Relaxed crystal structures

Ba16Y7CuMo8O48 (I4mm), relaxed in r2SCAN+U:
{"group": "I4mm", "cell": {"a": 11.864, "c": 16.807}, "sites": [["Cu", "2a", 0, 0, -0.0135], ["Y", "2a", 0, 0, 0.5004], ["Y", "4b", 0, 0.5, 0], ["Y", "8c", 0.2499, 0.2499, 0.25], ["Mo", "2a", 0, 0, 0.2484], ["Mo", "2a", 0, 0, 0.7524], ["Mo", "8c", 0.2471, 0.2471, -0.0001], ["Mo", "4b", 0, 0.5, 0.2499], ["Ba", "8d", 0.2466, 0, 0.1213], ["Ba", "8d", 0.2527, 0, 0.3753], ["Ba", "8d", 0.2533, 0, 0.6247], ["Ba", "8d", 0.2497, 0, 0.8772], ["O", "2a", 0, 0, 0.1382], ["O", "2a", 0, 0, 0.8646], ["O", "2a", 0, 0, 0.3674], ["O", "2a", 0, 0, 0.6349], ["O", "4b", 0, 0.5, 0.1353], ["O", "4b", 0, 0.5, 0.8649], ["O", "8c", 0.2494, 0.2494, 0.1194], ["O", "8c", 0.2501, 0.2501, 0.3811], ["O", "8c", 0.1354, 0.1354, 0.0007], ["O", "8c", 0.1346, 0.1346, 0.501], ["O", "16e", 0.3692, 0.1307, 0], ["O", "8c", 0.1147, 0.1147, 0.2519], ["O", "8c", 0.3851, 0.3851, 0.2501], ["O", "16e", 0.3813, 0.119, 0.2503]]}

Ba16Y7AuMo8O48 (C2/m), relaxed in r2SCAN+U:
{"group": "C2/m", "cell": {"a": 20.631, "b": 11.883, "c": 11.942, "beta": 125.34}, "sites": [["Ba", "4i", 0.125, 0, 0.3785], ["Ba", "4i", 0.1246, 0, 0.8704], ["Ba", "4i", 0.3769, 0, 0.1255], ["Ba", "4i", 0.3775, 0, 0.6311], ["Ba", "8j", 0.1228, 0.2512, 0.6227], ["Ba", "8j", 0.1251, 0.2532, 0.1244], ["Y", "2a", 0, 0, 0], ["Y", "2b", 0, 0.5, 0], ["Y", "2c", 0, 0, 0.5], ["Y", "4e", 0.25, 0.25, 0], ["Y", "4f", 0.25, 0.25, 0.5], ["Au", "2d", 0, 0.5, 0.5], ["Mo", "4i", 0.2494, 0, 0.2501], ["Mo", "4i", 0.2497, 0, 0.7495], ["Mo", "8j", 0.0001, 0.2498, 0.7503], ["O", "4i", 0.1327, 0, 0.1161], ["O", "4i", 0.1354, 0, 0.6254], ["O", "4i", 0.3569, 0, 0.3859], ["O", "4i", 0.3644, 0, 0.8757], ["O", "8j", 0.0053, 0.1295, 0.637], ["O", "8j", 0.0063, 0.3683, 0.1358], ["O", "8j", 0.0084, 0.1332, 0.1422], ["O", "8j", 0.0143, 0.3599, 0.6563], ["O", "8j", 0.1187, 0.2536, 0.3847], ["O", "8j", 0.1198, 0.2439, 0.8882], ["O", "8j", 0.2362, 0.1165, 0.3501], ["O", "8j", 0.2411, 0.386, 0.8549], ["O", "8j", 0.2439, 0.1193, 0.862], ["O", "8j", 0.2441, 0.3817, 0.3632]]}
